Relaxed point defects in AcOF (R-3m)

Each is one defect in a periodic cell, named by the atoms that it adds and removes. Nearby atoms may have rearranged, and its site needn't be the most stable one. Unless it was free, the lattice is the bulk crystal's, which may come from another functional.

One O vacancy (Ac16F16O15, charge +2), loosely relaxed in r2SCAN:
47
Lattice="2.0989 -6.059 6.9836 -6.2967 1.2118 6.9836 -8.3956 -7.2708 0" pbc="T T T"
F -1.88 -1.068 0.933
Ac -6.12 -5.953 1.832
Ac -4.157 -2.38 1.877
O -6.224 -3.612 2.54
O -2.087 -3.672 2.551
O -8.407 -9.535 4.279
O -6.44 -6.152 4.269
O -10.35 -6.13 4.266
O -2.097 -6.052 4.427
O -4.189 -2.4 4.374
Ac -6.293 -3.66 5.037
Ac -2.121 -3.609 5.047
Ac -4.198 0.001 5.044
Ac -6.302 -10.913 5.063
Ac -4.203 -7.278 5.078
Ac -8.397 -7.275 5.275
F -4.234 -4.859 6.143
F -2.062 -8.477 6.198
F -8.387 -4.857 6.227
F -0.023 -4.764 6.168
F -6.268 -1.26 6.177
F -6.313 -8.544 6.261
F -10.547 -8.429 6.262
F -4.196 -7.283 7.745
F -6.291 -3.672 7.749
F -10.45 -3.618 7.744
F -2.153 -3.608 7.745
F -8.394 -7.289 7.793
F -6.288 -11.146 7.931
F -12.803 -7.142 7.935
Ac -8.568 -11.994 8.814
Ac -6.298 -1.398 8.819
Ac -6.278 -8.493 8.907
Ac -10.546 -8.446 8.915
Ac -8.364 -4.885 8.912
Ac -4.228 -4.893 8.877
O -8.455 -9.662 9.528
O -10.47 -6.03 9.546
O -2.119 -6.022 9.541
O -6.287 -6.097 9.582
O -4.22 -2.466 9.564
O -10.51 -8.481 11.399
O -6.278 -8.507 11.382
O -4.193 -4.847 11.398
Ac -8.362 -9.691 12.025
Ac -6.282 -6.058 12.067
F -10.429 -10.912 13.135

One O vacancy (Ac16F16O15), relaxed in r2SCAN:
47
Lattice="2.0989 -6.059 6.9836 -6.2967 1.2118 6.9836 -8.3956 -7.2708 0" pbc="T T T"
F -2.097 -1.211 0.78
Ac -6.246 -6.027 1.893
Ac -4.185 -2.414 1.897
O -6.281 -3.633 2.561
O -2.087 -3.64 2.566
O -8.396 -9.676 4.398
O -10.479 -6.068 4.394
O -6.313 -6.069 4.389
O -2.095 -6.058 4.408
O -4.198 -2.416 4.399
Ac -6.297 -10.906 5.078
Ac -8.395 -7.272 5.129
Ac -4.199 -7.272 5.072
Ac -6.296 -3.643 5.064
Ac -2.103 -3.629 5.068
Ac -4.195 0.003 5.075
F -10.493 -8.477 6.204
F -6.295 -8.477 6.208
F -2.102 -8.476 6.189
F -8.394 -4.857 6.198
F -4.2 -4.855 6.185
F -0.011 -4.835 6.203
F -6.293 -1.229 6.203
F -12.579 -7.271 7.749
F -6.293 -3.68 7.732
F -10.448 -3.61 7.729
F -2.139 -3.611 7.737
F -6.292 -10.892 7.755
F -8.395 -7.275 7.806
F -4.194 -7.272 7.76
Ac -8.443 -12.085 8.878
Ac -10.509 -8.477 8.892
Ac -6.293 -8.487 8.892
Ac -8.386 -4.851 8.893
Ac -4.203 -4.853 8.884
Ac -6.295 -1.265 8.881
O -8.407 -9.699 9.547
O -2.099 -6.045 9.545
O -6.289 -6.064 9.562
O -10.492 -6.049 9.553
O -4.211 -2.429 9.554
O -10.497 -8.484 11.391
O -6.294 -8.484 11.39
O -4.195 -4.846 11.393
Ac -8.388 -9.694 12.051
Ac -6.291 -6.057 12.066
F -10.48 -10.9 13.182

One O vacancy (Ac16F16O15, charge -2, atomic moments summing to 0.7 μB), relaxed in r2SCAN:
47
Lattice="2.0989 -6.059 6.9836 -6.2967 1.2118 6.9836 -8.3956 -7.2708 0" pbc="T T T"
F -2.104 -1.224 0.705
Ac -6.287 -6.04 1.944
Ac -4.142 -2.4 1.912
O -6.244 -3.591 2.539
O -2.088 -3.694 2.557
O -2.09 -6.06 4.409
O -4.238 -2.447 4.417
O -8.381 -9.814 4.472
O -10.595 -6.006 4.477
O -6.184 -6.005 4.455
Ac -8.403 -7.276 5.005
Ac -6.286 -10.892 5.067
Ac -4.212 -7.283 5.063
Ac -6.329 -3.647 5.053
Ac -2.103 -3.612 5.065
Ac -4.188 -0.012 5.064
F -10.478 -8.478 6.221
F -6.301 -8.464 6.222
F -2.094 -8.466 6.205
F -8.396 -4.879 6.221
F -4.178 -4.852 6.214
F -0.013 -4.858 6.235
F -6.306 -1.219 6.216
F -6.303 -10.868 7.682
F -12.566 -7.283 7.674
F -4.197 -7.283 7.748
F -6.299 -3.677 7.718
F -10.438 -3.602 7.723
F -2.14 -3.602 7.737
F -8.397 -7.289 7.79
Ac -8.394 -12.108 8.931
Ac -10.538 -8.457 8.895
Ac -6.304 -8.531 8.897
Ac -8.381 -4.863 8.876
Ac -4.207 -4.854 8.865
Ac -6.295 -1.204 8.937
O -8.454 -9.672 9.529
O -6.288 -6.074 9.543
O -10.459 -6.029 9.538
O -2.144 -6.033 9.52
O -4.212 -2.464 9.531
O -10.461 -8.497 11.403
O -6.297 -8.426 11.397
O -4.199 -4.847 11.386
Ac -8.37 -9.708 12.045
Ac -6.288 -6.037 12.062
F -10.495 -10.887 13.217

One O vacancy (Ac16F16O15, charge -4, atomic moments summing to 0.7 μB), loosely relaxed in r2SCAN:
47
Lattice="2.0989 -6.059 6.9836 -6.2967 1.2118 6.9836 -8.3956 -7.2708 0" pbc="T T T"
F -2.167 -1.265 0.695
Ac -4.138 -2.398 1.923
Ac -6.39 -6.083 1.963
O -6.204 -3.565 2.503
O -2.084 -3.699 2.558
O -2.085 -6.045 4.425
O -4.252 -2.453 4.425
O -8.392 -9.82 4.487
O -10.639 -6.045 4.541
O -6.132 -6.023 4.529
Ac -6.285 -10.877 5.045
Ac -4.209 -7.31 5.045
Ac -8.386 -7.243 4.969
Ac -6.378 -3.68 5.011
Ac -2.11 -3.591 5.058
Ac -4.213 -0.017 5.059
F -10.476 -8.486 6.221
F -6.285 -8.457 6.24
F -2.098 -8.47 6.202
F -4.16 -4.859 6.213
F -0.041 -4.825 6.23
F -6.316 -1.243 6.213
F -8.394 -4.887 6.279
F -6.312 -10.781 7.627
F -12.51 -7.336 7.655
F -4.195 -7.283 7.735
F -6.299 -3.699 7.691
F -10.406 -3.591 7.702
F -2.16 -3.59 7.718
F -8.391 -7.285 7.811
Ac -6.309 -8.576 8.941
Ac -10.55 -8.451 8.908
Ac -8.379 -4.858 8.895
Ac -4.204 -4.858 8.85
Ac -6.289 -1.136 8.937
Ac -8.299 -12.132 8.952
O -8.508 -9.662 9.493
O -10.43 -6.025 9.528
O -2.165 -6.034 9.524
O -4.214 -2.485 9.509
O -6.283 -6.059 9.553
O -10.441 -8.534 11.419
O -6.291 -8.344 11.438
O -4.203 -4.83 11.363
Ac -8.326 -9.746 12.011
Ac -6.279 -6.004 12.076
F -10.486 -10.876 13.212

One O vacancy (Ac16F16O15, charge -3, atomic moments summing to 0.4 μB), relaxed in r2SCAN:
47
Lattice="2.0989 -6.059 6.9836 -6.2967 1.2118 6.9836 -8.3956 -7.2708 0" pbc="T T T"
F -2.111 -1.223 0.699
Ac -4.129 -2.396 1.921
Ac -6.307 -6.06 1.96
O -6.231 -3.57 2.525
O -2.101 -3.715 2.553
O -2.09 -6.06 4.415
O -4.26 -2.447 4.431
O -8.393 -9.84 4.49
O -10.593 -6.012 4.482
O -6.164 -5.981 4.469
Ac -6.281 -10.872 5.049
Ac -8.401 -7.284 4.981
Ac -4.232 -7.299 5.045
Ac -6.346 -3.645 5.042
Ac -2.114 -3.602 5.058
Ac -4.184 -0.014 5.053
F -10.479 -8.477 6.23
F -2.092 -8.46 6.212
F -8.389 -4.891 6.238
F -4.177 -4.856 6.215
F -0.02 -4.854 6.246
F -6.31 -1.208 6.22
F -6.297 -8.464 6.256
F -6.309 -10.856 7.666
F -12.556 -7.295 7.65
F -4.199 -7.287 7.741
F -6.297 -3.682 7.699
F -10.426 -3.596 7.708
F -2.156 -3.595 7.725
F -8.395 -7.294 7.804
Ac -8.376 -12.117 8.936
Ac -10.555 -8.45 8.905
Ac -6.309 -8.548 8.911
Ac -8.374 -4.86 8.877
Ac -4.211 -4.856 8.855
Ac -6.292 -1.178 8.958
O -8.468 -9.672 9.521
O -6.284 -6.077 9.544
O -10.432 -6.016 9.523
O -2.16 -6.025 9.507
O -4.215 -2.49 9.513
O -10.419 -8.522 11.421
O -6.302 -8.393 11.413
O -4.198 -4.844 11.382
Ac -8.352 -9.719 12.045
Ac -6.288 -6.019 12.068
F -10.491 -10.893 13.221

One O vacancy (Ac16F16O15, charge -1, atomic moments summing to 0.4 μB), relaxed in r2SCAN:
47
Lattice="2.0989 -6.059 6.9836 -6.2967 1.2118 6.9836 -8.3956 -7.2708 0" pbc="T T T"
F -2.074 -1.197 0.783
Ac -6.286 -6.039 1.944
Ac -4.172 -2.417 1.891
O -6.245 -3.603 2.546
O -2.089 -3.646 2.565
O -8.437 -9.721 4.414
O -10.557 -6.096 4.422
O -2.088 -6.057 4.413
O -4.202 -2.419 4.4
O -6.19 -6.022 4.469
Ac -6.298 -10.883 5.059
Ac -4.199 -7.29 5.067
Ac -8.365 -7.247 5.059
Ac -6.319 -3.646 5.05
Ac -2.114 -3.629 5.08
Ac -4.212 -0.002 5.075
F -10.482 -8.471 6.195
F -6.299 -8.476 6.22
F -2.084 -8.485 6.201
F -8.393 -4.865 6.228
F -4.18 -4.85 6.212
F -0.015 -4.833 6.215
F -6.31 -1.227 6.213
F -6.306 -10.893 7.682
F -12.592 -7.275 7.69
F -6.29 -3.685 7.726
F -10.451 -3.618 7.73
F -2.141 -3.598 7.743
F -8.392 -7.277 7.791
F -4.196 -7.287 7.754
Ac -8.421 -12.057 8.902
Ac -6.301 -8.527 8.905
Ac -10.536 -8.448 8.888
Ac -8.383 -4.857 8.889
Ac -4.202 -4.871 8.873
Ac -6.272 -1.261 8.903
O -8.458 -9.673 9.529
O -10.467 -6.028 9.543
O -2.103 -6.049 9.531
O -4.216 -2.462 9.534
O -6.287 -6.075 9.556
O -10.472 -8.511 11.398
O -6.304 -8.438 11.402
O -4.205 -4.839 11.389
Ac -8.373 -9.725 12.041
Ac -6.293 -6.046 12.066
F -10.494 -10.896 13.195

One O vacancy (Ac16F16O15, charge +1, atomic moments summing to 0.3 μB), relaxed in r2SCAN:
47
Lattice="2.0989 -6.059 6.9836 -6.2967 1.2118 6.9836 -8.3956 -7.2708 0" pbc="T T T"
F -2.028 -1.164 0.826
Ac -6.201 -6.003 1.868
Ac -4.178 -2.405 1.891
O -6.261 -3.638 2.554
O -2.08 -3.645 2.558
O -10.427 -6.093 4.348
O -6.363 -6.103 4.347
O -8.399 -9.617 4.355
O -2.099 -6.056 4.415
O -4.193 -2.41 4.39
Ac -6.297 -10.907 5.071
Ac -4.198 -7.274 5.077
Ac -6.293 -3.644 5.056
Ac -2.108 -3.624 5.06
Ac -4.195 0.002 5.067
Ac -8.395 -7.272 5.197
F -10.51 -8.465 6.229
F -6.302 -8.499 6.229
F -2.085 -8.482 6.196
F -8.391 -4.855 6.214
F -4.216 -4.852 6.173
F -0.012 -4.81 6.188
F -6.286 -1.236 6.195
F -6.29 -10.976 7.808
F -8.395 -7.279 7.775
F -4.192 -7.276 7.758
F -12.657 -7.229 7.807
F -10.478 -3.627 7.752
F -6.294 -3.646 7.753
F -2.118 -3.625 7.752
Ac -8.486 -12.053 8.853
Ac -10.521 -8.471 8.9
Ac -6.284 -8.491 8.895
Ac -8.382 -4.857 8.901
Ac -4.21 -4.865 8.884
Ac -6.295 -1.312 8.857
O -8.422 -9.691 9.539
O -10.49 -6.041 9.546
O -2.098 -6.034 9.544
O -6.293 -6.075 9.562
O -4.219 -2.438 9.553
O -10.502 -8.48 11.392
O -6.289 -8.496 11.384
O -4.194 -4.847 11.396
Ac -8.382 -9.692 12.043
Ac -6.29 -6.058 12.062
F -10.465 -10.906 13.165
